Relaxed structures: Hf2CSb

One point defect at a time was put into Hf2CSb: C vacancy; Hf-on-Sb antisite; Hf vacancy. The perfect cell has 32 atoms. Its lattice was held, and the atoms relaxed.

A neutral C vacancy in Hf2CSb (P63/mmc), 32-atom cell, relaxed in r2SCAN:
{"group": "P-3m1", "cell": {"a": 6.848, "c": 13.667}, "sites": [["C", "1b", 0, 0, 0.5], ["C", "3e", 0, 0.5, 0], ["C", "3f", 0, 0.5, 0.5], ["Hf", "2d", "1/3", "2/3", 0.0876], ["Hf", "2d", "1/3", "2/3", 0.4136], ["Hf", "6i", 0.1669, 0.3339, 0.5874], ["Hf", "6i", 0.1713, 0.3427, 0.9115], ["Sb", "2d", "1/3", "2/3", 0.7527], ["Sb", "6i", 0.1659, 0.3318, 0.2499]]}

A neutral C vacancy in Hf2CSb (P63/mmc), 32-atom cell, relaxed in PBEsol:
{"group": "P-3m1", "cell": {"a": 6.751, "c": 13.718}, "sites": [["C", "1b", 0, 0, 0.5], ["C", "3e", 0, 0.5, 0], ["C", "3f", 0, 0.5, 0.5], ["Hf", "2d", "1/3", "2/3", 0.0872], ["Hf", "2d", "1/3", "2/3", 0.4138], ["Hf", "6i", 0.1669, 0.3338, 0.5873], ["Hf", "6i", 0.1707, 0.3414, 0.9119], ["Sb", "2d", "1/3", "2/3", 0.7524], ["Sb", "6i", 0.1661, 0.3321, 0.2499]]}

A neutral Hf-on-Sb antisite in Hf2CSb (P63/mmc), 32-atom cell, relaxed in r2SCAN:
{"group": "P-6m2", "cell": {"a": 6.848, "c": 13.667}, "sites": [["C", "2h", "1/3", "2/3", 0.2548], ["C", "6n", 0.3377, 0.1688, 0.2554], ["Hf", "1a", 0, 0, 0], ["Hf", "2g", 0, 0, 0.3408], ["Hf", "2i", "2/3", "1/3", 0.165], ["Hf", "6n", 0.1654, 0.3309, 0.1678], ["Hf", "6n", 0.5003, 0.0007, 0.3406], ["Sb", "1f", "2/3", "1/3", 0.5], ["Sb", "3j", 0.0029, 0.5014, 0], ["Sb", "3k", 0.1662, 0.3324, 0.5]]}

A neutral Hf-on-Sb antisite in Hf2CSb (P63/mmc), 32-atom cell, relaxed in PBEsol:
{"group": "P-6m2", "cell": {"a": 6.751, "c": 13.718}, "sites": [["C", "2h", "1/3", "2/3", 0.2536], ["C", "6n", 0.3365, 0.1683, 0.254], ["Hf", "1a", 0, 0, 0], ["Hf", "2g", 0, 0, 0.34], ["Hf", "2i", "2/3", "1/3", 0.1646], ["Hf", "6n", 0.1657, 0.3315, 0.1669], ["Hf", "6n", 0.5004, 0.0008, 0.3396], ["Sb", "1f", "2/3", "1/3", 0.5], ["Sb", "3j", 0.0024, 0.5012, 0], ["Sb", "3k", 0.1666, 0.3331, 0.5]]}

A neutral Hf vacancy in Hf2CSb (P63/mmc), 32-atom cell, relaxed in r2SCAN:
{"group": "P3m1", "cell": {"a": 6.848, "c": 13.667}, "sites": [["C", "1b", "1/3", "2/3", 0.0015], ["C", "1b", "1/3", "2/3", 0.5031], ["C", "3d", 0.3355, 0.1678, 0], ["C", "3d", 0.3511, 0.1755, 0.4953], ["Hf", "1a", 0, 0, 0.9135], ["Hf", "1c", "2/3", "1/3", 0.0887], ["Hf", "1c", "2/3", "1/3", 0.406], ["Hf", "3d", 0.002, 0.501, 0.9138], ["Hf", "3d", 0.1612, 0.3223, 0.4184], ["Hf", "3d", 0.1661, 0.3322, 0.0873], ["Hf", "3d", 0.5029, 0.0059, 0.5861], ["Sb", "1a", 0, 0, 0.2509], ["Sb", "1c", "2/3", "1/3", 0.7475], ["Sb", "3d", 0.006, 0.503, 0.2509], ["Sb", "3d", 0.1623, 0.3246, 0.7488]]}

A neutral Hf vacancy in Hf2CSb (P63/mmc), 32-atom cell, relaxed in PBEsol:
{"group": "P3m1", "cell": {"a": 6.751, "c": 13.718}, "sites": [["C", "1b", "1/3", "2/3", 0.001], ["C", "1b", "1/3", "2/3", 0.503], ["C", "3d", 0.335, 0.1675, 0.9998], ["C", "3d", 0.3486, 0.1743, 0.4964], ["Hf", "1a", 0, 0, 0.9134], ["Hf", "1c", "2/3", "1/3", 0.0879], ["Hf", "1c", "2/3", "1/3", 0.4071], ["Hf", "3d", 0.0016, 0.5008, 0.9137], ["Hf", "3d", 0.1616, 0.3232, 0.4185], ["Hf", "3d", 0.1663, 0.3326, 0.0868], ["Hf", "3d", 0.5027, 0.0054, 0.586], ["Sb", "1a", 0, 0, 0.2508], ["Sb", "1c", "2/3", "1/3", 0.7479], ["Sb", "3d", 0.005, 0.5025, 0.251], ["Sb", "3d", 0.1622, 0.3245, 0.7483]]}
